Relaxed structures: Bi2Te3 on SiH

In the stack, the two sheets are strained by up to about 3% to share a cell.

The stack (Bi6H8Si8Te9), relaxed in r2SCAN+rVV10:
31
Lattice="7.6418 0 0 -3.8209 6.618 0 0 0 28.1183" pbc="T T F"
H 3.82 0.001 6.995
H -1.911 3.308 6.995
H 1.912 3.31 6.994
H -3.821 6.617 6.994
Si 0 0 8.485
Si 3.82 0 8.487
Si -1.91 3.309 8.486
Si 1.911 3.31 8.486
Si 0.002 2.206 9.22
Si 3.821 2.206 9.227
Si -1.911 5.514 9.224
Si 1.909 5.516 9.223
H 0.005 2.205 10.712
H 3.822 2.207 10.72
H -1.912 5.512 10.717
H 1.907 5.518 10.715
Te 2.86 0.174 13.574
Te -0.972 2.377 13.581
Te 2.862 4.577 13.576
Bi 0.31 0.169 15.284
Bi 4.131 2.376 15.283
Bi 0.31 4.582 15.284
Te 5.406 0.169 17.34
Te 1.582 2.376 17.341
Te -2.237 4.583 17.34
Bi 2.857 0.17 19.398
Bi -0.963 2.376 19.398
Bi 2.857 4.583 19.398
Te 0.31 0.17 21.102
Te 4.131 2.376 21.103
Te 0.31 4.582 21.103
